Monoclinic LuMnOTe2 from first principles

LuMnOTe2 was modelled from LaMnOTe2 (C2/m; itself a constructed crystal) by replacing La by Lu.

How was it computed?
The geometry is from PBEsol (VASP, 520 eV cutoff) under symmetry constraints. Values from the machine-learned potential PET-OMat-S and r2SCAN (VASP) follow a separate relaxation.

Computing times, on virtual CPUs of a shared Intel Xeon server
Method | k-points | One run
PBEsol (VASP) | 9×9×4 | not given
r2SCAN (VASP) | 9×9×4 | not given
v2-sregTM (VASP) | 9×9×4 | not given
HSE06 (VASP) | 5×5×2 | not given
PET-OMat-S | n/a | under 1 s on 1 CPU
PBEsol+DMFT (w2dynamics) | 10×10×4 | 12 min on 16 CPUs
One run is the wall time to compute the 10-atom cell from scratch, at fixed geometry with those k-points, plus any analysis of its bands, orbitals and charges, which differs between methods. DMFT's k-points and times are for primitive cells, which can have fewer atoms, and one run covers its bands and all the iterations of its loop.

The formation energy's elemental references include antiferromagnetic fcc Mn. The spins were started parallel, and another order may lie lower.

Where are the atoms?
The crystal is monoclinic (C2/m). Its primitive cell in POSCAR format:
LuMnOTe2
1.0
5.803 -1.8942 -0.2555
5.803 1.8942 -0.2555
-0.4124 0 9.2829
O Mn Te Lu
2 2 4 2
Direct
0.3297 0.3297 0.5512
0.6703 0.6703 0.4488
0 0 0
0.5 0.5 0.5
0.0616 0.0616 0.7166
0.9384 0.9384 0.2834
0.3489 0.3489 0.9325
0.6511 0.6511 0.0675
0.2162 0.2162 0.3489
0.7838 0.7838 0.6511

What is known of its stability?
At 0 K, PET-OMat-S finds no imaginary vibration in a supercell of 40 atoms.

What does the calculation predict?
Property | PBEsol | PET-OMat-S | r2SCAN
Formation energy (eV/atom) | −1.399 | n/a | n/a
Spin moment per atom (μB) | 0.78 | n/a | 0.82
Volume per atom (Å³) | 20.37 | 21.81 | 22.00
Bulk modulus (GPa) | n/a | 52 | n/a

It has no band gap in PBEsol, and the states at the Fermi level are mainly Mn d and Te p. r2SCAN-L in the program VASP has no result, as it failed a test of convergence. Dynamical mean-field theory (PBEsol+DMFT in w2dynamics; U = 6.8 eV and J = 0.76 eV on Mn d; a static U of 8 eV on O p and 2 eV on Te p; no 4f states) describes the paramagnet at 600 K. Such results depend on U and J, and some true Mott insulators stay metals. The paramagnet is a bad metal, in which d electrons of Mn scatter too strongly to form quasiparticles, so it has no mass enhancement. It has unscreened d moments of up to 4.3 μB.